Relaxed crystal structures

Cd8Te7Se (F-43m), relaxed in r2SCAN+rVV10:
{"group": "F-43m", "cell": {"a": 12.936}, "sites": [["Cd", "16e", 0.1254, 0.1254, 0.1254], ["Cd", "16e", 0.6201, 0.6201, 0.6201], ["Te", "4a", 0, 0, 0], ["Te", "24g", 0.5011, 0.25, 0.25], ["Se", "4b", 0.5, 0.5, 0.5]]}

Hg8Te7Se (F-43m), relaxed in r2SCAN+rVV10:
{"group": "F-43m", "cell": {"a": 12.966}, "sites": [["Hg", "16e", 0.1254, 0.1254, 0.1254], ["Hg", "16e", 0.6207, 0.6207, 0.6207], ["Te", "4a", 0, 0, 0], ["Te", "24g", 0.5007, 0.25, 0.25], ["Se", "4b", 0.5, 0.5, 0.5]]}

Zn8Te7Se (F-43m), relaxed in r2SCAN+rVV10:
{"group": "F-43m", "cell": {"a": 12.065}, "sites": [["Zn", "16e", 0.1254, 0.1254, 0.1254], ["Zn", "16e", 0.62, 0.62, 0.62], ["Te", "4a", 0, 0, 0], ["Te", "24g", 0.5005, 0.25, 0.25], ["Se", "4b", 0.5, 0.5, 0.5]]}

Zn8Te7S (F-43m), relaxed in r2SCAN+rVV10:
{"group": "F-43m", "cell": {"a": 12}, "sites": [["Zn", "16e", 0.1256, 0.1256, 0.1256], ["Zn", "16e", 0.6165, 0.6165, 0.6165], ["Te", "4a", 0, 0, 0], ["Te", "24g", 0.5011, 0.25, 0.25], ["S", "4b", 0.5, 0.5, 0.5]]}

Cd8Te7S (F-43m), relaxed in r2SCAN+rVV10:
{"group": "F-43m", "cell": {"a": 12.871}, "sites": [["Cd", "16e", 0.1257, 0.1257, 0.1257], ["Cd", "16e", 0.6168, 0.6168, 0.6168], ["Te", "4a", 0, 0, 0], ["Te", "24g", 0.5021, 0.25, 0.25], ["S", "4b", 0.5, 0.5, 0.5]]}

Zn8Te7Se (P-42m), relaxed in r2SCAN+rVV10:
{"group": "P-42m", "cell": {"a": 6.036, "c": 12.041}, "sites": [["Se", "1a", 0, 0, 0], ["Te", "1b", 0.5, 0.5, 0.5], ["Te", "1c", 0, 0, 0.5], ["Te", "1d", 0.5, 0.5, 0], ["Te", "4m", 0, 0.5, 0.2453], ["Zn", "4n", 0.2394, 0.2394, 0.118], ["Zn", "4n", 0.2513, 0.2513, 0.6274]]}

Cd8Te7S (P-42m), relaxed in r2SCAN+rVV10:
{"group": "P-42m", "cell": {"a": 6.451, "c": 12.863}, "sites": [["S", "1a", 0, 0, 0], ["Te", "1b", 0.5, 0.5, 0.5], ["Te", "1c", 0, 0, 0.5], ["Te", "1d", 0.5, 0.5, 0], ["Te", "4m", 0, 0.5, 0.2421], ["Cd", "4n", 0.2335, 0.2335, 0.1135], ["Cd", "4n", 0.2517, 0.2517, 0.6291]]}
